Relaxed structures from a DFT study of perovskite SrTiO3 with 1 N for O and 1 F for O in 8 formula units; lowest arrangement found, stress-free

They can include metastable forms, forms that only their symmetry keeps from distorting, and reference structures, such as a clean host or a free molecule. Many lattices were held, and may come from another functional. Learned potentials proposed many of the starting structures, and made any amorphous part.

A crystal, started in the perovskite structure (1 F, 1 N, 22 O, 8 Sr and 8 Ti atoms), relaxed in PBEsol with the lattice free:
40
Lattice="7.9055 0.008 0.0046 0.008 7.7503 -0.0018 0.0044 -0.0018 7.7515" pbc="T T T"
O 5.858 3.876 1.738
F 3.997 5.891 1.805
O 2.02 7.747 1.754
Ti 1.95 1.93 1.95
O 0.061 1.995 1.903
O 4.006 1.875 1.962
Ti 5.877 1.941 1.952
N 0.04 5.742 2.025
Ti 1.859 5.796 1.956
Ti 6.118 5.806 1.965
O 2.151 3.871 2.087
O 5.985 7.75 2.122
Sr 0.005 0.026 3.898
Sr 3.967 0.006 3.89
O 2.003 1.766 3.871
O 6.015 2.118 3.873
Sr 7.901 3.849 3.932
Sr 3.949 3.858 3.897
O 5.827 5.624 3.867
O 2.179 5.969 3.865
O 2.007 3.865 5.635
O 5.965 7.751 5.619
O 0.069 5.837 5.71
O 0.063 1.899 5.837
Ti 1.951 1.929 5.829
Ti 5.9 1.932 5.829
O 4.016 1.962 5.785
Ti 1.953 5.805 5.815
Ti 5.883 5.811 5.834
O 4.013 5.78 5.897
O 6.027 3.872 5.986
O 2.069 7.747 5.97
Sr 0.008 0.004 7.742
O 5.966 1.748 7.745
O 2.064 2.098 7.74
O 1.989 5.633 7.739
O 6.022 6.001 7.743
Sr 3.952 0.01 7.75
Sr 3.936 3.868 7.752
Sr 7.901 3.852 7.751

A crystal, started in the perovskite structure (1 F, 1 N, 22 O, 8 Sr and 8 Ti atoms), relaxed in r2SCAN+rVV10 with the lattice free:
40
Lattice="7.8977 0.0016 0.0061 0.0017 7.7695 -0.0003 0.0058 -0.0003 7.7746" pbc="T T T"
O 1.987 0.001 1.813
O 5.818 3.884 1.802
Ti 1.954 1.934 1.948
O 4 1.857 1.946
O 0.057 2.025 1.94
Ti 1.85 5.804 1.946
F 3.986 5.935 1.924
Ti 5.878 1.93 1.951
N 0.034 5.735 1.956
Ti 6.108 5.805 1.954
O 2.166 3.883 2.059
O 5.994 7.77 2.088
Sr 0.008 0.015 3.906
O 2.021 1.817 3.887
O 5.98 2.08 3.891
Sr 7.901 3.849 3.937
Sr 3.957 3.87 3.899
O 5.889 5.683 3.888
O 2.094 5.95 3.885
Sr 3.959 7.763 3.895
O 1.987 3.878 5.704
O 5.943 7.769 5.69
O 0.059 1.898 5.83
Ti 1.959 1.926 5.836
Ti 5.899 1.929 5.838
O 4.007 1.975 5.83
Ti 1.96 5.815 5.83
O 4.002 5.784 5.845
Ti 5.882 5.815 5.842
O 0.06 5.862 5.813
O 2.065 0 5.952
O 6.02 3.88 5.968
Sr 7.901 0.007 7.762
O 5.982 1.802 7.773
O 2.03 2.065 7.768
Sr 7.902 3.843 7.755
Sr 3.946 3.872 7.771
O 2.068 5.701 7.77
O 5.924 5.97 7.775
Sr 3.948 7.765 7.775

A crystal, started in the perovskite structure (1 F, 1 N, 22 O, 8 Sr and 8 Ti atoms), relaxed in LDA with the lattice free:
40
Lattice="7.8172 -0.0043 0.0056 -0.0041 7.6777 0.0012 0.0054 0.0011 7.678" pbc="T T T"
O 2.081 5.549 0.002
O 5.796 5.969 0.006
O 5.784 3.833 1.708
O 1.994 7.675 1.71
Ti 1.959 1.912 1.919
O 3.943 1.867 1.908
Ti 5.843 1.904 1.922
O 0.037 1.964 1.932
N 0.026 5.706 1.883
Ti 1.836 5.743 1.913
Ti 6.03 5.738 1.92
F 3.936 5.819 1.972
O 2.093 3.835 2.126
O 5.881 7.671 2.145
O 2.001 1.708 3.842
O 5.892 2.127 3.845
O 5.87 5.531 3.844
O 2.007 5.965 3.841
Sr 0.019 0.01 3.852
Sr 0.02 3.812 3.863
Sr 3.933 3.821 3.851
Sr 3.921 7.675 3.85
O 5.893 7.672 5.549
O 1.978 3.831 5.555
O 0.04 1.902 5.744
O 3.944 5.739 5.727
Ti 1.957 1.907 5.757
O 3.949 1.923 5.771
Ti 5.864 1.905 5.759
Ti 1.96 5.748 5.757
Ti 5.844 5.745 5.764
O 0.038 5.766 5.796
O 5.917 3.828 5.974
O 2.001 7.676 5.967
Sr 0.012 0.008 7.653
Sr 3.915 0 7.673
O 5.922 1.702 7.679
O 1.981 2.121 7.674
Sr 0.014 3.8 7.654
Sr 3.922 3.815 7.666
